Relaxed structures from a DFT study of an O vacancy near the interface of monoclinic HfO2(001) on amorphous SiO2

They can include metastable forms and reference structures, such as a clean host or a free molecule. Learned potentials proposed many of the starting structures, and made any amorphous part.

A periodic cell (Hf50O177Si39, charge +1, net moment 1 μB), relaxed in r2SCAN:
266
Lattice="11.4649 0 0 0.1224 11.5557 0 0 0 26.6217" pbc="T T T"
O 0.522 4.079 0.047
O 10.482 1.837 0.102
O 2.875 8.64 0.088
O 7.929 8.842 0.111
O 3.438 11.319 0.084
O 1.167 6.727 0.201
O 6.143 4.162 0.299
O 2.77 2.296 0.506
O 9.633 5.295 0.527
O 0.581 9.308 0.51
O 7.439 0.252 0.626
O 5.46 7.009 0.744
Hf 5.665 11.404 0.697
Hf 3.551 6.779 0.943
Hf 9.99 9.014 0.975
Hf 0.772 2.231 1.218
Hf 7.752 4.487 1.239
Hf 9.115 0.782 1.399
Hf 4.72 3.192 1.385
Hf 2.403 10.096 1.545
Hf 0.129 5.579 1.579
Hf 6.822 7.982 1.676
O 1.186 0.31 1.772
O 8.301 2.683 1.809
O 3.607 4.9 1.75
O 5.855 9.721 1.89
O 10.628 7.351 2
O 5.469 1.446 2.364
O 10.127 10.685 2.401
O 0.91 3.769 2.541
O 7.746 6.159 2.465
O 3.289 8.349 2.563
O 10.81 1.744 2.739
O 8.612 8.664 2.722
O 6.29 4.018 2.823
O 1.67 6.268 2.823
O 3.862 10.966 2.767
O 3.539 2.849 3.229
O 10.324 5.11 3.231
O 8.138 0.553 3.287
O 1.248 9.732 3.271
O 5.884 7.571 3.494
Hf 0.334 11.553 3.648
Hf 7.142 2.29 3.684
Hf 2.618 4.615 3.694
Hf 9.494 6.964 3.707
Hf 4.836 9.343 3.741
Hf 3.974 1.05 4.023
Hf 10.859 3.349 4.149
Hf 1.774 7.927 4.123
Hf 8.669 10.296 4.092
Hf 6.318 5.682 4.17
O 1.939 0.779 4.407
O 8.855 3.034 4.505
O 4.322 5.381 4.479
O 6.656 10.022 4.456
O 11.229 7.549 4.563
O 5.866 1.305 5.035
O 10.55 10.541 5.046
O 1.311 3.627 5.101
O 8.223 5.919 5.119
O 3.65 8.237 5.158
O 11.151 1.461 5.335
O 4.372 10.716 5.344
O 6.601 3.772 5.39
O 2.065 6.07 5.42
O 8.95 8.377 5.374
O 3.598 2.04 5.906
O 1.366 8.967 5.92
O 8.283 11.29 5.929
O 10.5 4.376 5.963
O 5.959 6.582 6.056
Hf 1.595 1.729 6.277
Hf 8.483 4.048 6.343
Hf 10.855 8.609 6.335
Hf 6.282 10.952 6.288
Hf 3.932 6.344 6.375
Hf 9.91 0.406 6.7
Hf 5.321 2.737 6.714
Hf 3.112 9.641 6.735
Hf 0.778 5.052 6.782
Hf 7.706 7.334 6.783
O 2.147 11.437 7.043
O 8.974 2.225 7.128
O 4.372 4.521 7.149
O 6.718 9.111 7.099
O 11.325 6.848 7.238
O 10.887 10.267 7.643
O 6.218 1.038 7.66
O 1.66 3.343 7.717
O 8.581 5.643 7.777
O 4.009 7.945 7.768
O 0.107 1.282 7.946
O 4.786 10.511 7.93
O 7.022 3.617 8.002
O 9.357 8.18 8.032
O 2.451 5.906 8.052
O 8.835 0.07 8.521
O 4.281 2.413 8.549
O 2.012 9.283 8.509
O 11.158 4.695 8.626
O 6.665 7.018 8.688
Hf 7.925 1.862 8.894
Hf 5.669 8.792 8.93
Hf 1.096 11.1 8.864
Hf 3.328 4.193 8.978
Hf 10.24 6.503 9.063
Hf 4.716 0.58 9.279
Hf 9.39 9.818 9.34
Hf 0.175 2.881 9.363
Hf 7.104 5.195 9.431
Hf 2.495 7.54 9.445
O 2.722 0.218 9.682
O 7.403 9.512 9.719
O 9.65 2.435 9.865
O 5.101 4.875 9.874
O 0.537 7.085 9.927
O 11.269 10.103 10.199
O 6.604 0.819 10.252
O 2.034 3.151 10.316
O 8.967 5.375 10.417
O 4.429 7.715 10.399
O 0.472 0.971 10.533
O 7.346 3.279 10.545
O 5.145 10.21 10.51
O 2.835 5.58 10.655
O 9.697 7.897 10.736
O 4.333 1.603 11.086
O 2.107 8.832 11.116
O 8.977 10.934 11.132
O 11.266 3.871 11.261
Hf 2.321 1.18 11.519
O 6.718 6.101 11.533
Hf 9.238 3.631 11.576
Hf 4.714 5.916 11.633
Hf 7.073 10.421 11.583
Hf 0.12 8.225 11.713
Hf 6.151 2.175 11.777
Hf 10.769 11.495 11.805
Hf 3.849 9.444 11.888
Hf 1.563 4.573 12.041
Hf 8.427 7.005 12.369
O 7.547 8.736 12.377
O 3.069 11.142 12.391
O 5.028 3.827 12.507
O 1.472 6.856 12.585
O 11.018 9.813 12.72
O 9.672 1.634 12.767
O 7.227 0.627 12.881
O 2.547 2.855 12.858
O 4.006 7.709 13.019
O 0.702 0.639 13.129
O 7.618 3.04 13.075
O 9.365 4.905 13.114
O 5.478 10.448 13.086
O 10.494 7.047 13.182
O 3.304 5.376 13.313
Si 4.012 3.049 13.516
O 4.809 1.555 13.625
Si 8.285 1.665 13.588
Si 2.721 6.873 13.61
O 0.492 4.756 13.68
Si 10.602 5.562 13.953
Si 5.128 11.548 14.201
O 1.598 9.821 14.282
O 8.079 6.919 14.364
Si 0.827 11.286 14.454
O 3.896 3.412 15.06
O 2.292 7.405 15.091
O 3.94 11.007 15.104
O 10.784 11.041 15.063
O 8.287 1.592 15.252
O 6.152 0.143 15.369
O 8.934 9.143 15.545
O 10.418 5.389 15.56
Si 1.594 8.8 15.553
O 1.527 0.431 15.693
Si 8.222 7.676 15.757
O 11.506 8.659 15.973
Si 10.332 9.791 16.008
Si 7.076 1.104 16.188
Si 2.888 11.133 16.307
O 6.755 7.859 16.41
Si 4.387 3.72 16.521
O 4.614 5.288 16.677
O 2.416 9.619 16.709
O 9.033 6.931 16.98
Si 10.254 5.88 17.088
O 3.425 0.377 17.541
O 10.167 10.366 17.501
O 3.424 3.045 17.584
O 0.15 6.601 17.592
O 7.226 0.791 17.733
O 4.559 7.804 17.677
Si 6.098 8.346 17.783
Si 4.17 6.254 17.935
O 6.355 9.936 17.851
O 10.005 4.72 18.238
O 2.614 6.044 18.171
Si 3.04 1.691 18.407
O 1.473 1.672 18.723
Si 1.183 6.41 18.809
Si 7.021 11.066 18.784
Si 10.053 10.595 19.085
O 5.047 5.668 19.153
O 6.664 7.733 19.186
O 8.456 10.703 19.426
O 10.709 0.39 19.477
O 3.981 1.755 19.695
Si 10.702 4.411 19.705
O 0.649 5.208 19.743
O 1.347 7.76 19.652
Si 0.353 1.482 19.888
O 10.744 9.385 19.904
O 5.903 11.384 19.883
O 11.004 2.859 19.986
Si 6.16 6.446 20.036
O 7.398 5.474 20.318
Si 0.724 8.954 20.515
O 1.795 10.182 20.472
Si 4.802 0.814 20.717
O 9.799 4.89 20.958
O 1.153 1.043 21.245
O 5.423 6.817 21.436
O 5.857 1.729 21.504
O 3.653 0.039 21.583
Si 8.328 5.04 21.574
Si 2.169 11.277 21.626
O 5.213 4.198 21.959
O 0.539 8.506 22.058
O 7.746 3.619 22.157
Si 6.246 3.02 22.38
Si 5.012 5.703 22.545
O 8.285 6.224 22.698
O 3.523 5.827 23.089
O 1.695 10.63 23.052
Si 0.731 9.341 23.431
O 5.987 5.836 23.828
O 6.05 2.484 23.9
Si 7.373 6.616 24.002
O 10.755 9.805 23.965
O 10.112 0.697 24.328
O 7.083 8.175 24.263
O 11.228 2.979 24.408
O 1.69 4.685 24.354
O 8.258 10.416 24.502
O 3.522 1.43 24.581
Si 3.202 5.178 24.552
O 1.33 8.4 24.595
O 10.687 5.493 24.751
Si 9.786 10.767 24.81
Si 4.796 2.433 24.903
O 4.128 3.892 24.92
Si 0.316 4.355 25.06
Si 11.08 1.608 25.203
O 8.122 6.025 25.317
Si 7.252 9.42 25.305
O 1.115 1.061 25.663
O 3.445 6.228 25.697
O 5.919 10.202 25.725
Si 9.67 6.21 25.777
Si 2.749 1.089 25.972
O 10.127 7.72 26.002
Si 1.375 8.211 26.195
O 5.207 1.83 26.37
O 9.96 10.768 26.427

A periodic cell (Hf50O177Si39, charge +2), relaxed in r2SCAN:
266
Lattice="11.4649 0 0 0.1224 11.5557 0 0 0 26.6217" pbc="T T T"
O 0.485 4.093 0.05
O 10.44 1.857 0.107
O 2.874 8.646 0.109
O 7.905 8.851 0.101
O 3.402 11.321 0.087
O 1.157 6.736 0.193
O 6.124 4.158 0.309
O 2.735 2.304 0.519
O 9.585 5.318 0.502
O 0.569 9.312 0.52
O 7.416 0.248 0.642
O 5.456 6.994 0.741
Hf 5.639 11.404 0.693
Hf 3.547 6.781 0.927
Hf 9.971 9.023 0.966
Hf 0.738 2.237 1.22
Hf 7.733 4.488 1.248
Hf 9.091 0.789 1.406
Hf 4.697 3.196 1.4
Hf 0.103 5.591 1.571
Hf 2.379 10.103 1.557
Hf 6.806 7.989 1.67
O 1.155 0.315 1.779
O 8.275 2.685 1.824
O 3.579 4.906 1.75
O 5.813 9.711 1.872
O 10.604 7.359 1.996
O 5.449 1.45 2.38
O 10.103 10.69 2.402
O 0.883 3.776 2.54
O 7.723 6.162 2.47
O 3.263 8.344 2.572
O 10.781 1.749 2.743
O 8.589 8.67 2.716
O 6.265 4.021 2.836
O 1.629 6.27 2.832
O 3.84 10.972 2.764
O 3.516 2.857 3.239
O 10.286 5.11 3.212
O 8.124 0.562 3.301
O 1.225 9.736 3.284
O 5.871 7.579 3.498
Hf 0.181 0.002 3.652
Hf 7.117 2.289 3.69
Hf 2.591 4.621 3.69
Hf 9.467 6.966 3.698
Hf 4.81 9.342 3.735
Hf 3.948 1.051 4.024
Hf 10.832 3.357 4.141
Hf 1.751 7.928 4.124
Hf 8.643 10.297 4.093
Hf 6.295 5.686 4.169
O 1.911 0.788 4.407
O 6.625 10.052 4.434
O 8.83 3.036 4.516
O 4.295 5.393 4.475
O 11.203 7.542 4.573
O 5.84 1.306 5.051
O 1.284 3.631 5.098
O 8.199 5.924 5.122
O 10.524 10.544 5.056
O 3.626 8.24 5.159
O 11.118 1.469 5.339
O 4.333 10.719 5.332
O 6.576 3.772 5.41
O 2.043 6.073 5.434
O 8.922 8.383 5.366
O 3.573 2.033 5.916
O 1.34 8.971 5.929
O 8.252 11.284 5.945
O 10.476 4.393 5.953
O 5.935 6.564 6.065
Hf 1.568 1.736 6.27
Hf 8.463 4.035 6.347
Hf 10.83 8.616 6.326
Hf 6.245 10.973 6.272
Hf 3.914 6.339 6.372
Hf 9.869 0.426 6.706
Hf 5.288 2.744 6.722
Hf 3.089 9.649 6.722
Hf 0.755 5.049 6.773
Hf 7.686 7.33 6.766
O 6.654 9.093 7.032
O 2.11 11.439 7.045
O 4.314 4.512 7.144
O 8.934 2.232 7.154
O 11.338 6.866 7.264
O 6.184 1.046 7.687
O 1.629 3.346 7.71
O 10.859 10.276 7.659
O 8.568 5.634 7.78
O 3.974 7.948 7.758
O 0.068 1.288 7.943
O 4.755 10.544 7.902
O 6.996 3.61 8.04
O 9.34 8.172 8.014
O 2.423 5.897 8.097
O 8.825 0.106 8.543
O 2 9.291 8.537
O 4.25 2.433 8.565
O 11.109 4.686 8.596
O 6.667 7.03 8.688
Hf 7.855 1.864 8.949
Hf 5.654 8.809 8.857
Hf 1.089 11.126 8.864
Hf 3.283 4.181 8.994
Hf 10.224 6.49 9.045
Hf 4.689 0.602 9.291
Hf 0.08 2.872 9.339
Hf 9.405 9.831 9.301
Hf 7.13 5.186 9.417
Hf 2.454 7.542 9.43
O 7.388 9.585 9.586
O 2.691 0.293 9.676
O 5.094 4.936 9.802
O 9.558 2.478 9.882
O 0.53 6.98 9.998
O 11.311 10.063 10.217
O 6.519 0.857 10.322
O 1.907 3.196 10.304
O 8.961 5.402 10.433
O 4.417 7.736 10.362
O 5.091 10.206 10.434
O 0.439 0.981 10.527
O 7.264 3.305 10.68
O 9.699 7.932 10.711
O 2.857 5.538 10.767
O 4.263 1.705 11.122
O 9.014 10.859 11.096
O 11.119 3.912 11.224
O 2.088 8.737 11.151
Hf 2.308 1.24 11.536
Hf 4.8 6.012 11.479
O 6.761 6.123 11.492
Hf 7.046 10.412 11.464
Hf 9.101 3.598 11.647
Hf 0.134 8.236 11.714
Hf 10.789 11.451 11.79
Hf 1.325 4.638 11.945
Hf 3.859 9.422 11.859
Hf 6.01 2.113 12.016
O 7.466 8.687 12.198
Hf 8.49 7.061 12.262
O 3.017 11.108 12.282
O 9.694 1.61 12.645
O 4.985 3.999 12.617
O 1.471 6.77 12.663
O 7.312 0.47 12.757
O 2.463 3.057 12.816
O 11.03 9.803 12.789
O 3.988 7.544 12.988
O 5.433 10.233 12.965
O 0.741 0.717 13.105
O 10.526 6.993 13.071
O 7.645 2.871 13.247
O 9.156 5.003 13.159
Si 8.349 1.445 13.539
Si 3.697 3.783 13.552
O 5.118 1.258 13.713
O 0.315 4.667 13.675
Si 2.689 6.865 13.699
O 3.139 5.292 13.849
Si 10.484 5.566 13.94
Si 5.366 11.283 14.197
O 1.669 9.91 14.296
O 8.372 7.458 14.361
Si 1.035 11.436 14.452
O 8.556 0.914 15.066
O 3.918 3.151 15.05
O 2.269 7.512 15.134
O 6.658 10.827 15.095
O 4.222 10.813 15.23
O 11.081 11.271 15.271
O 1.899 0.595 15.542
O 10.315 5.532 15.566
Si 1.608 8.923 15.583
Si 8.346 8.006 15.816
O 8.915 9.81 15.888
Si 7.917 11.302 15.883
O 11.497 8.817 16.027
Si 10.576 10.121 16.267
Si 3.094 11.172 16.287
Si 3.639 3.835 16.417
O 6.873 8.016 16.438
O 4.1 5.314 16.573
O 2.4 9.752 16.745
O 9.301 7.374 16.978
Si 10.331 6.094 17.075
O 7.482 0.243 17.379
O 3.545 0.444 17.55
O 0.354 6.608 17.484
O 2.97 3.05 17.564
O 4.608 7.692 17.65
Si 6.132 8.236 17.849
O 10.456 10.618 17.771
Si 4.117 6.2 17.981
O 6.213 9.785 18.157
O 9.98 5.012 18.275
Si 2.928 1.635 18.441
O 2.656 6.088 18.561
Si 7.046 11.031 18.731
O 1.394 1.354 18.766
O 5.178 5.423 18.903
Si 1.17 6.601 18.883
O 6.769 7.454 19.112
Si 10.033 10.767 19.34
O 1.286 8.061 19.505
O 8.421 10.693 19.52
O 5.808 0.176 19.625
O 3.904 1.945 19.667
Si 10.689 4.586 19.721
O 10.517 0.613 19.846
O 11.246 3.075 19.795
O 0.489 5.575 19.904
Si 6.179 6.193 19.94
Si 0.336 1.582 19.995
O 10.697 9.553 20.152
O 7.371 5.222 20.336
O 1.76 10.389 20.489
Si 4.811 0.974 20.62
Si 0.742 9.127 20.567
O 9.767 4.776 21.02
O 5.311 6.644 21.235
O 1.186 1.234 21.351
O 3.688 0.155 21.49
O 5.89 1.761 21.49
Si 8.306 4.967 21.639
Si 2.2 11.436 21.664
O 5.191 4.137 22.013
O 0.709 8.564 22.076
O 7.749 3.598 22.33
Si 6.245 2.991 22.456
Si 4.959 5.669 22.492
O 8.243 6.256 22.632
O 3.481 5.81 23.058
O 1.76 10.734 23.077
Si 0.81 9.421 23.451
O 5.946 5.921 23.741
O 6.02 2.402 23.942
O 10.807 9.858 23.937
Si 7.348 6.662 23.951
O 7.064 8.215 24.23
O 10.085 0.721 24.324
O 11.194 2.999 24.409
O 1.678 4.677 24.366
Si 3.187 5.179 24.54
O 8.278 10.411 24.485
O 3.471 1.44 24.596
O 1.373 8.463 24.612
O 10.675 5.516 24.74
Si 9.8 10.777 24.797
Si 4.754 2.423 24.924
O 4.132 3.903 24.899
Si 0.292 4.371 25.061
Si 11.041 1.632 25.209
O 8.103 6.05 25.247
Si 7.247 9.443 25.291
O 1.072 1.079 25.681
O 3.44 6.239 25.675
O 5.917 10.235 25.705
Si 9.639 6.231 25.751
Si 2.706 1.094 25.988
O 10.105 7.738 25.987
Si 1.375 8.226 26.206
O 5.16 1.83 26.395
O 9.96 10.772 26.417

A periodic cell (Hf50O177Si39, charge +1, net moment 1 μB), relaxed in r2SCAN:
266
Lattice="11.4649 0 0 0.1224 11.5557 0 0 0 26.6217" pbc="T T T"
O 10.447 1.865 0.112
O 0.489 4.103 0.056
O 2.873 8.657 0.116
O 7.906 8.859 0.108
O 3.406 11.331 0.092
O 1.154 6.748 0.197
O 6.126 4.169 0.316
O 2.739 2.312 0.524
O 9.588 5.326 0.509
O 0.568 9.322 0.526
O 7.419 0.257 0.647
Hf 5.642 11.414 0.697
O 5.449 7.005 0.754
Hf 3.539 6.789 0.939
Hf 9.971 9.032 0.972
Hf 0.741 2.246 1.226
Hf 7.735 4.498 1.254
Hf 9.094 0.799 1.411
Hf 4.699 3.204 1.404
Hf 0.103 5.601 1.577
Hf 2.38 10.113 1.563
Hf 6.804 7.998 1.678
O 1.156 0.325 1.783
O 8.278 2.695 1.827
O 3.579 4.912 1.754
O 5.814 9.723 1.878
O 10.602 7.367 1.999
O 5.45 1.458 2.384
O 10.104 10.699 2.407
O 0.883 3.786 2.545
O 7.723 6.172 2.475
O 3.264 8.355 2.579
O 10.782 1.758 2.747
O 8.588 8.68 2.721
O 6.267 4.028 2.841
O 1.635 6.281 2.83
O 3.839 10.982 2.771
O 3.518 2.865 3.243
O 10.289 5.12 3.219
O 8.126 0.572 3.306
O 1.226 9.747 3.289
O 5.873 7.589 3.507
Hf 0.181 0.012 3.661
Hf 7.117 2.299 3.7
Hf 2.59 4.63 3.696
Hf 9.465 6.977 3.706
Hf 4.811 9.353 3.744
Hf 3.949 1.061 4.032
Hf 1.751 7.938 4.131
Hf 8.642 10.307 4.101
Hf 10.831 3.365 4.15
Hf 6.295 5.694 4.178
O 1.91 0.799 4.41
O 6.625 10.062 4.44
O 8.829 3.045 4.519
O 4.295 5.4 4.476
O 11.202 7.555 4.571
O 5.841 1.315 5.056
O 1.283 3.641 5.101
O 8.2 5.933 5.128
O 10.524 10.555 5.059
O 3.626 8.25 5.164
O 11.118 1.479 5.343
O 4.335 10.729 5.337
O 6.577 3.781 5.416
O 2.042 6.081 5.43
O 8.921 8.391 5.368
O 3.572 2.041 5.919
O 1.339 8.975 5.933
O 10.473 4.396 5.959
O 8.252 11.289 5.951
O 5.933 6.568 6.069
Hf 1.566 1.744 6.28
Hf 10.827 8.622 6.334
Hf 6.245 10.976 6.286
Hf 8.46 4.043 6.361
Hf 3.909 6.346 6.379
Hf 9.868 0.436 6.718
Hf 5.288 2.75 6.733
Hf 3.088 9.656 6.734
Hf 0.753 5.058 6.781
Hf 7.684 7.335 6.779
O 6.651 9.095 7.036
O 2.109 11.446 7.043
O 4.319 4.521 7.147
O 8.93 2.241 7.159
O 11.325 6.867 7.255
O 6.184 1.05 7.69
O 1.627 3.353 7.711
O 10.856 10.281 7.659
O 8.562 5.637 7.788
O 3.975 7.951 7.761
O 0.069 1.294 7.948
O 4.754 10.544 7.907
O 9.336 8.178 8.012
O 6.99 3.615 8.05
O 2.42 5.905 8.083
O 8.825 0.115 8.546
O 2.004 9.3 8.535
O 4.248 2.44 8.564
O 11.112 4.696 8.604
O 6.666 7.032 8.694
Hf 5.649 8.807 8.876
Hf 1.092 11.132 8.873
Hf 7.853 1.874 8.967
Hf 3.282 4.193 8.999
Hf 10.216 6.498 9.053
Hf 4.688 0.609 9.302
Hf 9.402 9.838 9.307
Hf 0.087 2.881 9.355
Hf 7.112 5.19 9.444
Hf 2.46 7.543 9.442
O 7.385 9.591 9.585
O 2.691 0.294 9.676
O 5.081 4.935 9.825
O 9.565 2.483 9.885
O 0.522 7.011 9.974
O 11.309 10.076 10.213
O 6.522 0.862 10.324
O 1.921 3.2 10.301
O 8.952 5.414 10.447
O 4.416 7.732 10.373
O 5.095 10.213 10.436
O 0.444 0.99 10.531
O 7.276 3.307 10.685
O 2.835 5.565 10.737
O 9.693 7.936 10.702
O 4.265 1.697 11.112
O 2.082 8.754 11.14
O 9.014 10.869 11.09
O 11.134 3.909 11.236
Hf 4.765 5.978 11.539
O 6.73 6.124 11.506
Hf 7.045 10.42 11.471
Hf 2.311 1.248 11.553
Hf 9.111 3.595 11.661
Hf 0.127 8.241 11.71
Hf 10.789 11.46 11.793
Hf 3.856 9.424 11.859
Hf 5.999 2.112 12.039
Hf 1.355 4.633 11.974
O 7.481 8.694 12.188
Hf 8.479 7.056 12.265
O 3.031 11.117 12.288
O 4.976 3.965 12.592
O 1.456 6.798 12.648
O 9.7 1.616 12.654
O 7.329 0.464 12.759
O 2.47 3.044 12.816
O 11.015 9.805 12.779
O 3.976 7.583 12.988
O 5.438 10.207 12.973
O 0.748 0.701 13.101
O 10.509 7.005 13.067
O 9.16 5.001 13.162
O 7.649 2.868 13.252
Si 8.353 1.443 13.548
Si 3.707 3.76 13.595
O 5.116 1.217 13.685
O 0.317 4.693 13.673
O 3.165 5.313 13.664
Si 2.68 6.878 13.682
Si 10.483 5.581 13.946
Si 5.35 11.256 14.207
O 1.671 9.882 14.274
O 8.342 7.439 14.353
Si 1.046 11.414 14.448
O 3.963 3.169 15.032
O 8.556 0.908 15.073
O 2.261 7.483 15.127
O 6.651 10.828 15.098
O 4.211 10.79 15.243
O 11.075 11.249 15.237
O 1.893 0.559 15.547
O 10.31 5.549 15.566
Si 1.601 8.897 15.567
Si 8.313 7.999 15.806
O 8.905 9.796 15.854
Si 7.914 11.292 15.885
O 11.479 8.786 15.967
Si 10.568 10.091 16.222
Si 3.086 11.15 16.314
O 6.843 8.046 16.418
Si 4.311 3.601 16.548
O 4.274 5.235 16.53
O 2.375 9.722 16.736
O 9.255 7.364 16.972
Si 10.308 6.102 17.082
O 7.497 0.211 17.388
O 3.106 3.032 17.48
O 0.293 6.673 17.515
O 3.523 0.387 17.592
O 4.592 7.656 17.623
O 10.462 10.574 17.73
Si 6.091 8.228 17.834
Si 4.132 6.121 17.877
O 6.184 9.777 18.167
O 9.968 4.999 18.264
Si 2.971 1.699 18.385
O 2.641 6.047 18.407
O 1.422 1.44 18.738
Si 7.058 10.997 18.738
Si 1.2 6.551 18.85
O 5.118 5.432 18.961
O 6.749 7.452 19.094
Si 10.061 10.71 19.304
O 8.448 10.636 19.501
O 1.358 7.971 19.567
O 5.861 0.162 19.665
O 3.919 1.921 19.669
Si 10.685 4.562 19.703
O 10.568 0.545 19.804
O 11.155 3.027 19.823
O 0.532 5.489 19.852
Si 6.146 6.208 19.938
Si 0.353 1.567 19.953
O 10.733 9.482 20.093
O 7.352 5.247 20.339
O 1.775 10.347 20.48
Si 4.816 0.96 20.613
Si 0.77 9.075 20.557
O 9.768 4.825 21.002
O 1.195 1.207 21.318
O 5.332 6.678 21.269
O 3.701 0.123 21.487
O 5.869 1.758 21.516
Si 8.303 4.983 21.62
Si 2.211 11.415 21.634
O 5.193 4.154 22.024
O 0.692 8.558 22.084
O 7.752 3.605 22.309
Si 6.246 3.001 22.448
Si 4.968 5.686 22.501
O 8.243 6.254 22.644
O 3.488 5.824 23.072
O 1.763 10.732 23.062
Si 0.811 9.428 23.444
O 5.944 5.925 23.766
O 10.811 9.87 23.946
O 6.034 2.435 23.951
Si 7.349 6.662 23.957
O 7.072 8.218 24.239
O 10.085 0.732 24.333
O 11.201 3.009 24.416
O 1.681 4.692 24.375
Si 3.193 5.192 24.549
O 8.28 10.418 24.493
O 3.482 1.451 24.601
O 1.373 8.477 24.617
O 10.677 5.525 24.748
Si 9.803 10.786 24.803
Si 4.764 2.438 24.927
O 4.128 3.912 24.922
Si 0.296 4.382 25.067
Si 11.047 1.641 25.212
O 8.103 6.057 25.261
Si 7.251 9.448 25.296
O 1.079 1.088 25.683
O 3.438 6.251 25.688
O 5.921 10.241 25.711
Si 9.64 6.239 25.758
Si 2.713 1.105 25.99
O 10.105 7.747 25.993
Si 1.375 8.239 26.208
O 5.167 1.84 26.399
O 9.961 10.782 26.424
